Relaxed structures from a DFT study of Ga on As's site at the Ga core of the 30° Shockley partial in GaAs (F-43m)

They can include metastable forms and reference structures, such as a clean host or a free molecule. Learned potentials proposed many of the starting structures, and made any amorphous part.

The defect in the dipole's cell (As287Ga289, charge +2), relaxed in r2SCAN:
576
Lattice="21.4436 -19.6645 0.9696 20.3312 19.6645 -0.8532 0 0 16.0337" pbc="T T T"
As 12.49 9.413 -0.368
Ga 14.814 10.245 -0.267
Ga 28.723 10.214 -0.287
As 14.833 12.731 -0.264
As 17.193 6.138 -0.191
Ga 19.513 6.946 -0.154
Ga 26.449 6.944 -0.189
As 19.485 9.4 -0.176
As 26.423 9.39 -0.206
Ga 21.802 10.21 -0.163
Ga 17.177 13.508 -0.165
Ga 24.114 13.477 -0.158
As 21.907 2.851 -0.063
Ga 17.259 3.685 -0.118
Ga 24.206 3.672 -0.078
As 24.148 6.122 -0.146
As 21.803 12.664 -0.137
As 24.138 15.931 -0.088
As 17.239 15.967 -0.088
Ga 19.579 16.788 -0.047
As 12.973 -0.459 0.142
Ga 15.217 0.413 0.055
Ga 22.027 0.4 0.055
Ga 12.988 -2.92 0.287
Ga 26.835 -2.88 0.261
As 29.285 -6.946 0.405
As 31.635 -3.594 0.413
Ga 10.729 -6.309 0.468
Ga 31.61 -6.081 0.498
As 10.758 -3.9 0.473
As 8.393 -7.016 0.591
Ga 6.102 -2.904 0.713
Ga 33.989 -2.769 0.81
As 6.145 -0.43 0.851
Ga 3.91 0.443 0.952
As 41.22 -0.416 1.074
Ga 38.934 0.435 1.129
As 34.155 -0.329 1.248
As 4.227 2.884 1.196
Ga 6.589 3.684 1.263
As 6.64 6.142 1.367
Ga 34.486 3.787 1.53
As 34.528 6.216 1.552
Ga 8.984 6.924 1.555
Ga 11.324 10.25 1.612
As 11.43 2.807 1.681
As 32.191 3.01 1.708
As 13.688 6.133 1.716
Ga 29.896 7.008 1.698
As 29.89 9.441 1.702
As 9.586 -0.626 1.76
Ga 13.744 3.674 1.796
As 27.613 6.143 1.81
Ga 16.011 6.957 1.79
As 15.991 9.422 1.753
As 22.958 9.391 1.838
Ga 18.32 10.222 1.819
Ga 25.267 10.204 1.807
As 18.332 12.681 1.842
As 25.261 12.653 1.829
As 18.432 2.86 1.912
As 25.37 2.856 1.934
Ga 20.741 3.674 1.929
Ga 27.658 3.693 1.89
As 20.677 6.126 1.861
Ga 22.988 6.939 1.858
Ga 20.656 13.491 1.873
As 20.708 15.947 1.95
Ga 23.028 16.775 1.942
As 30.031 -0.406 2.027
As 16.282 -0.414 2.116
As 23.191 -0.424 2.077
Ga 11.768 0.394 2.074
Ga 18.58 0.411 2.076
Ga 25.474 0.405 2.066
As 18.744 -16.775 2.206
Ga 21.059 -15.948 2.168
As 21.114 -13.496 2.248
As 21.034 -3.686 2.197
Ga 16.409 -2.867 2.218
Ga 23.343 -2.875 2.205
Ga 16.506 -12.654 2.316
Ga 23.435 -12.682 2.259
As 16.504 -10.209 2.337
As 23.45 -10.227 2.289
Ga 18.814 -9.399 2.292
Ga 25.774 -9.419 2.333
As 25.761 -6.962 2.309
As 18.786 -6.949 2.276
Ga 21.096 -6.138 2.261
As 14.117 -3.704 2.306
As 28.04 -3.688 2.298
Ga 30.354 -2.83 2.337
Ga 14.156 -6.156 2.352
Ga 28.084 -6.146 2.382
Ga 9.557 -3.014 2.404
Ga 32.168 0.662 2.387
As 30.448 -10.263 2.482
Ga 11.875 -9.436 2.472
As 11.861 -6.997 2.495
As 32.788 -6.935 2.529
Ga 7.234 -6.207 2.611
Ga 35.126 -6.136 2.718
As 7.252 -3.762 2.663
Ga 7.498 0.41 2.74
As 35.187 -3.67 2.787
Ga 37.546 -2.875 2.901
As 2.84 -0.425 2.958
Ga 0.562 0.427 3.01
As 37.786 -0.422 3.111
Ga 35.512 0.399 3.215
As 7.8 2.823 3.256
As 35.628 2.875 3.464
Ga 10.172 3.582 3.607
As 10.164 6.067 3.591
Ga 33.377 7.01 3.573
As 12.492 9.403 3.64
Ga 31.075 3.86 3.717
As 31.051 6.27 3.697
Ga 12.491 6.927 3.695
Ga 28.732 10.227 3.727
As 14.927 2.855 3.845
As 17.185 6.134 3.814
Ga 26.455 6.955 3.818
As 19.483 9.401 3.829
As 26.428 9.403 3.804
Ga 14.822 10.22 3.751
Ga 21.802 10.213 3.843
As 14.845 12.685 3.761
Ga 24.128 13.488 3.849
As 21.913 2.857 3.947
As 28.839 2.867 3.871
Ga 17.25 3.677 3.893
Ga 24.211 3.677 3.929
As 24.154 6.129 3.865
Ga 19.507 6.944 3.854
As 21.812 12.67 3.868
Ga 17.178 13.489 3.852
As 17.239 15.946 3.932
As 24.179 15.946 3.917
Ga 28.906 0.392 4.045
Ga 19.57 16.776 3.969
As 19.762 -0.414 4.079
As 26.628 -0.423 4.091
Ga 15.059 0.41 4.089
Ga 22.052 0.407 4.073
As 22.196 -16.779 4.163
Ga 24.525 -15.951 4.177
Ga 17.592 -15.945 4.224
As 17.575 -3.687 4.221
As 24.524 -3.694 4.228
Ga 19.874 -2.866 4.192
As 12.735 -0.437 4.197
As 17.648 -13.492 4.298
As 24.59 -13.497 4.265
Ga 19.961 -12.674 4.261
Ga 26.921 -12.688 4.33
As 19.968 -10.221 4.291
Ga 22.285 -9.408 4.289
As 15.327 -6.958 4.342
As 22.263 -6.954 4.273
Ga 17.63 -6.137 4.282
Ga 24.582 -6.148 4.298
Ga 12.941 -2.885 4.299
Ga 26.837 -2.871 4.265
As 13.05 -10.227 4.445
As 26.95 -10.226 4.35
Ga 15.352 -9.403 4.353
As 29.294 -6.939 4.408
As 31.653 -3.586 4.399
Ga 29.283 -9.415 4.459
Ga 10.671 -6.142 4.488
Ga 31.621 -6.075 4.495
As 10.638 -3.664 4.498
As 8.383 -6.993 4.605
Ga 6.171 -2.908 4.715
Ga 34.036 -2.847 4.801
As 6.42 -0.444 4.81
Ga 4.097 0.415 4.925
Ga 32.256 0.656 4.885
As 41.174 -0.424 5.099
As 34.385 -0.432 5.234
Ga 38.9 0.427 5.152
As 4.254 2.871 5.195
Ga 6.602 3.673 5.256
As 6.649 6.134 5.363
Ga 34.52 3.772 5.483
As 34.543 6.205 5.548
Ga 8.987 6.922 5.555
Ga 11.324 10.245 5.616
As 11.387 2.782 5.712
As 32.241 2.981 5.653
As 13.676 6.112 5.729
Ga 29.897 7.013 5.722
As 29.89 9.445 5.724
Ga 13.722 3.648 5.814
As 27.615 6.143 5.817
Ga 16.006 6.936 5.803
As 15.994 9.396 5.768
As 22.954 9.391 5.847
Ga 18.32 10.21 5.83
Ga 25.263 10.201 5.817
As 25.253 12.649 5.845
As 18.434 2.864 5.919
As 25.376 2.857 5.941
Ga 20.742 3.678 5.935
Ga 27.664 3.692 5.85
As 20.675 6.129 5.868
Ga 22.986 6.941 5.864
As 18.339 12.667 5.854
Ga 20.661 13.487 5.88
Ga 23.035 16.78 5.939
As 30.259 -0.35 6.005
As 20.716 15.944 5.954
As 16.301 -0.419 6.066
As 23.207 -0.419 6.101
Ga 18.59 0.414 6.053
Ga 25.498 0.407 6.084
As 18.733 -16.78 6.206
Ga 21.05 -15.947 6.176
As 21.038 -3.683 6.21
Ga 16.41 -2.87 6.213
Ga 23.347 -2.871 6.213
As 21.11 -13.494 6.256
Ga 16.515 -12.654 6.317
Ga 23.43 -12.674 6.268
As 16.508 -10.209 6.348
As 23.452 -10.219 6.296
Ga 18.817 -9.398 6.301
Ga 25.778 -9.41 6.342
As 25.772 -6.95 6.315
As 18.788 -6.947 6.289
Ga 14.161 -6.159 6.347
Ga 21.099 -6.136 6.271
As 14.118 -3.708 6.286
As 28.07 -3.666 6.293
Ga 30.39 -2.795 6.318
Ga 11.627 0.381 6.271
Ga 11.876 -9.439 6.448
As 11.865 -7.001 6.44
Ga 28.099 -6.131 6.382
As 30.449 -10.265 6.486
As 32.787 -6.941 6.532
Ga 7.226 -6.218 6.636
Ga 9.523 -3.013 6.623
Ga 35.131 -6.168 6.733
As 7.225 -3.779 6.712
As 35.192 -3.709 6.801
Ga 37.544 -2.89 6.919
As 2.88 -0.418 6.901
Ga 7.353 0.43 6.941
Ga 0.597 0.425 6.969
As 37.773 -0.43 7.154
Ga 35.516 0.452 7.225
As 9.518 -0.62 7.252
As 7.761 2.849 7.284
As 35.632 2.899 7.46
Ga 10.15 3.598 7.629
As 10.154 6.077 7.602
Ga 33.384 7 7.57
As 12.49 9.401 7.647
Ga 31.078 3.758 7.664
As 31.078 6.196 7.694
Ga 12.486 6.927 7.703
Ga 28.722 10.214 7.743
As 17.19 6.14 7.828
Ga 26.449 6.944 7.823
As 19.482 9.401 7.843
As 26.422 9.391 7.812
Ga 14.825 10.204 7.762
As 14.855 12.664 7.77
As 14.946 2.853 7.852
As 28.823 2.889 7.87
Ga 17.256 3.688 7.901
Ga 24.209 3.675 7.932
As 24.147 6.125 7.873
Ga 19.509 6.947 7.864
Ga 21.799 10.211 7.854
As 21.801 12.665 7.882
Ga 17.185 13.482 7.861
Ga 24.112 13.478 7.861
As 17.25 15.94 7.942
As 24.136 15.932 7.931
Ga 29.023 0.449 7.976
As 21.909 2.854 7.954
Ga 19.586 16.776 7.977
As 19.729 -0.411 8.091
As 26.729 -0.415 8.08
Ga 15.212 0.415 8.074
Ga 22.031 0.403 8.081
As 22.199 -16.781 8.163
Ga 24.53 -15.955 8.175
Ga 17.61 -15.946 8.234
As 17.561 -3.683 8.231
As 24.538 -3.684 8.231
Ga 19.864 -2.863 8.2
As 12.969 -0.458 8.16
As 17.651 -13.493 8.305
As 24.59 -13.501 8.265
Ga 19.963 -12.674 8.271
Ga 26.925 -12.7 8.331
As 19.972 -10.221 8.299
Ga 22.289 -9.406 8.298
As 22.271 -6.951 8.28
Ga 17.62 -6.136 8.291
Ga 24.59 -6.141 8.302
Ga 12.986 -2.919 8.305
Ga 26.856 -2.869 8.258
As 26.949 -10.236 8.356
Ga 15.342 -9.406 8.361
As 15.313 -6.957 8.353
As 29.286 -6.948 8.413
As 31.629 -3.608 8.4
As 13.033 -10.219 8.452
Ga 29.28 -9.425 8.464
Ga 10.728 -6.308 8.489
Ga 31.614 -6.097 8.5
As 10.757 -3.9 8.493
As 8.392 -7.016 8.617
Ga 6.101 -2.903 8.732
Ga 34 -2.902 8.789
As 6.142 -0.43 8.871
Ga 3.906 0.442 8.974
As 41.249 -0.426 9.095
Ga 38.976 0.425 9.136
As 34.32 -0.452 9.189
As 4.224 2.883 9.214
Ga 6.586 3.681 9.279
As 6.637 6.138 9.383
Ga 34.556 3.749 9.507
As 34.544 6.188 9.556
Ga 8.981 6.919 9.57
Ga 11.32 10.236 9.624
Ga 32.249 0.633 9.651
As 11.428 2.807 9.698
As 32.236 3.018 9.698
As 13.687 6.132 9.734
Ga 29.913 6.975 9.717
As 29.897 9.417 9.726
As 9.583 -0.625 9.778
Ga 13.742 3.674 9.814
As 27.619 6.142 9.823
Ga 16.012 6.951 9.818
As 15.994 9.411 9.789
Ga 18.321 10.217 9.844
Ga 25.265 10.204 9.824
As 25.26 12.653 9.847
As 18.43 2.861 9.929
As 25.376 2.853 9.943
Ga 20.739 3.676 9.943
Ga 27.656 3.695 9.871
As 20.674 6.128 9.878
Ga 22.984 6.941 9.874
As 22.956 9.392 9.856
As 18.335 12.674 9.872
Ga 20.657 13.489 9.897
As 20.709 15.945 9.976
Ga 23.027 16.775 9.964
As 16.277 -0.415 10.133
As 23.232 -0.42 10.085
As 30.146 -0.42 10.086
Ga 11.766 0.394 10.092
Ga 18.573 0.411 10.092
Ga 25.534 0.404 10.062
As 18.742 -16.782 10.218
Ga 21.057 -15.951 10.185
As 21.043 -3.683 10.211
Ga 16.407 -2.868 10.235
Ga 23.354 -2.871 10.216
As 21.112 -13.498 10.265
Ga 16.517 -12.663 10.325
Ga 23.434 -12.683 10.275
As 23.45 -10.227 10.305
Ga 18.816 -9.402 10.306
Ga 25.774 -9.419 10.348
As 18.789 -6.951 10.291
As 25.762 -6.959 10.323
Ga 21.101 -6.136 10.275
As 14.116 -3.707 10.324
As 28.044 -3.684 10.301
Ga 30.374 -2.885 10.349
As 16.506 -10.217 10.351
Ga 14.155 -6.16 10.369
Ga 28.087 -6.149 10.39
Ga 9.556 -3.013 10.423
As 30.442 -10.27 10.497
Ga 11.877 -9.445 10.488
As 11.862 -7.004 10.514
As 32.777 -6.95 10.542
Ga 7.232 -6.204 10.631
Ga 35.124 -6.188 10.727
As 7.25 -3.76 10.682
As 35.18 -3.729 10.793
Ga 7.496 0.411 10.758
Ga 37.537 -2.896 10.917
As 2.839 -0.425 10.984
Ga 0.559 0.424 11.04
As 37.816 -0.436 11.109
Ga 35.557 0.365 11.263
As 7.799 2.824 11.273
As 35.626 2.859 11.499
Ga 10.172 3.583 11.624
As 10.164 6.069 11.609
Ga 33.39 6.975 11.583
Ga 31.052 3.759 11.743
As 31.076 6.191 11.713
Ga 12.491 6.928 11.713
As 12.489 9.407 11.659
Ga 28.734 10.22 11.74
As 17.186 6.132 11.838
Ga 26.454 6.951 11.831
As 26.429 9.399 11.818
Ga 14.817 10.226 11.78
As 14.837 12.703 11.792
As 14.926 2.855 11.862
As 28.801 2.884 11.891
Ga 17.25 3.675 11.913
Ga 24.21 3.676 11.939
As 24.153 6.127 11.877
Ga 19.507 6.943 11.874
As 19.485 9.399 11.851
Ga 21.803 10.213 11.863
As 21.814 12.669 11.89
Ga 17.175 13.499 11.875
Ga 24.128 13.488 11.868
As 24.181 15.946 11.937
As 21.913 2.854 11.957
As 17.225 15.959 11.962
Ga 19.561 16.78 11.99
As 19.765 -0.417 12.086
As 26.681 -0.429 12.1
Ga 15.057 0.41 12.106
Ga 22.057 0.404 12.07
Ga 28.953 0.45 12.07
As 22.192 -16.781 12.182
Ga 17.6 -15.957 12.249
Ga 24.522 -15.954 12.195
As 17.575 -3.692 12.235
As 24.53 -3.692 12.243
Ga 19.876 -2.869 12.205
As 12.733 -0.438 12.214
As 17.644 -13.5 12.317
As 24.584 -13.502 12.282
Ga 19.96 -12.68 12.28
Ga 26.916 -12.697 12.347
As 19.966 -10.225 12.308
Ga 22.284 -9.41 12.306
As 22.264 -6.955 12.289
Ga 17.629 -6.144 12.297
Ga 24.584 -6.149 12.314
Ga 12.94 -2.887 12.316
Ga 26.851 -2.883 12.282
As 26.939 -10.238 12.367
Ga 15.35 -9.417 12.368
As 15.325 -6.969 12.357
As 29.264 -6.966 12.425
As 31.572 -3.655 12.419
As 13.049 -10.254 12.457
Ga 29.27 -9.435 12.475
Ga 10.67 -6.145 12.503
Ga 31.588 -6.132 12.513
As 10.637 -3.666 12.514
As 8.384 -6.998 12.62
Ga 6.171 -2.905 12.733
Ga 33.891 -2.821 12.66
As 6.42 -0.441 12.829
Ga 4.097 0.416 12.946
As 41.152 -0.42 13.126
Ga 34.337 -0.452 13.239
Ga 38.868 0.426 13.198
As 4.255 2.872 13.213
Ga 6.603 3.674 13.274
As 6.649 6.136 13.38
Ga 34.525 3.75 13.538
As 34.533 6.19 13.575
Ga 8.989 6.925 13.573
Ga 11.326 10.252 13.637
As 11.388 2.784 13.729
As 32.221 2.959 13.727
As 13.676 6.116 13.747
Ga 29.905 6.986 13.73
As 29.893 9.424 13.728
Ga 32.227 0.522 13.849
Ga 13.724 3.65 13.832
As 27.612 6.144 13.831
Ga 16.004 6.942 13.824
As 15.993 9.407 13.791
Ga 18.321 10.216 13.849
Ga 25.264 10.199 13.832
As 18.436 2.859 13.934
Ga 20.745 3.674 13.949
Ga 27.641 3.698 13.901
As 20.678 6.125 13.884
Ga 22.987 6.938 13.881
As 22.957 9.388 13.864
As 25.255 12.646 13.861
As 18.337 12.674 13.873
Ga 20.66 13.49 13.899
As 25.361 2.852 13.953
As 20.715 15.947 13.971
Ga 23.034 16.782 13.955
As 16.303 -0.422 14.079
As 23.196 -0.426 14.097
As 30.055 -0.417 14.143
Ga 18.593 0.409 14.063
Ga 25.485 0.402 14.078
As 18.731 -16.778 14.236
Ga 21.049 -15.948 14.197
As 21.036 -3.688 14.225
Ga 16.41 -2.874 14.228
Ga 23.345 -2.877 14.228
As 21.107 -13.496 14.277
Ga 16.51 -12.666 14.339
Ga 23.428 -12.678 14.286
As 23.446 -10.224 14.315
Ga 18.813 -9.404 14.319
As 18.784 -6.953 14.305
As 25.758 -6.963 14.336
Ga 21.096 -6.141 14.288
As 14.118 -3.712 14.301
As 28.04 -3.694 14.327
Ga 11.63 0.382 14.288
As 16.502 -10.218 14.366
Ga 25.771 -9.42 14.361
Ga 14.16 -6.164 14.362
Ga 28.082 -6.155 14.409
Ga 30.363 -2.867 14.385
As 30.448 -10.261 14.505
Ga 11.876 -9.449 14.459
As 11.864 -7.009 14.452
As 32.775 -6.927 14.555
Ga 7.227 -6.217 14.648
Ga 9.525 -3.012 14.639
Ga 35.095 -6.079 14.724
As 7.226 -3.778 14.726
As 35.129 -3.546 14.787
Ga 37.512 -2.838 14.931
As 2.872 -0.416 14.919
Ga 0.586 0.427 14.99
Ga 7.357 0.432 14.958
As 37.673 -0.383 15.186
As 9.521 -0.619 15.268
Ga 35.372 0.542 15.282
As 7.764 2.851 15.301
As 35.631 2.954 15.544
Ga 10.152 3.602 15.646
As 10.157 6.082 15.62
Ga 33.372 7.003 15.599
As 31.064 6.2 15.717
Ga 12.489 6.934 15.721
Ga 31.052 3.762 15.757
As 14.949 2.853 15.868
As 28.793 2.886 15.901
As 19.726 -0.415 16.103
As 26.614 -0.432 16.108
Ga 28.865 0.445 16.091
As 22.202 -16.78 16.181
Ga 24.532 -15.954 16.193
As 17.559 -3.685 16.246
Ga 19.863 -2.867 16.215
Ga 17.612 -15.926 16.262
As 17.652 -13.48 16.331
As 24.592 -13.5 16.282
Ga 19.964 -12.668 16.291
Ga 26.926 -12.7 16.349
As 19.971 -10.218 16.319
Ga 22.286 -9.408 16.317
As 22.263 -6.956 16.299
Ga 17.618 -6.138 16.307
Ga 24.58 -6.149 16.325
As 24.521 -3.696 16.254
As 26.949 -10.235 16.374
Ga 15.339 -9.408 16.379
As 15.311 -6.958 16.369
As 13.028 -10.216 16.467
Ga 29.281 -9.422 16.485
